Relaxed structures from a DFT study of gaseous CH2FCF2; name: 1,1,2-trifluoroethyl radical

They can include metastable forms and fragments. An ion may have rearranged or come apart. Learned potentials proposed many of the starting structures.

The neutral form of the molecule with SMILES F[C](F)CF (2 C, 3 F and 2 H atoms, doublet), relaxed in ωB97X-D3(BJ):
7
pbc="F F F"
F 1.497 -1.005 0.356
C 0.842 -0.01 -0.231
F 1.435 1.151 0.02
C -0.643 -0.039 -0.129
F -1.058 0.14 1.19
H -1.062 0.769 -0.732
H -1.01 -1.007 -0.474

The anion of the molecule with SMILES F[C](F)CF (2 C, 3 F and 2 H atoms, charge -1, singlet), relaxed in ωB97X-D3(BJ):
7
pbc="F F F"
F 1.946 -0.861 -0.598
C 0.921 -0.029 -0.284
F 1.385 1.219 -0.426
C -0.283 -0.385 0.085
F -2.383 1.172 0.739
H -1.132 0.34 0.348
H -0.453 -1.456 0.137
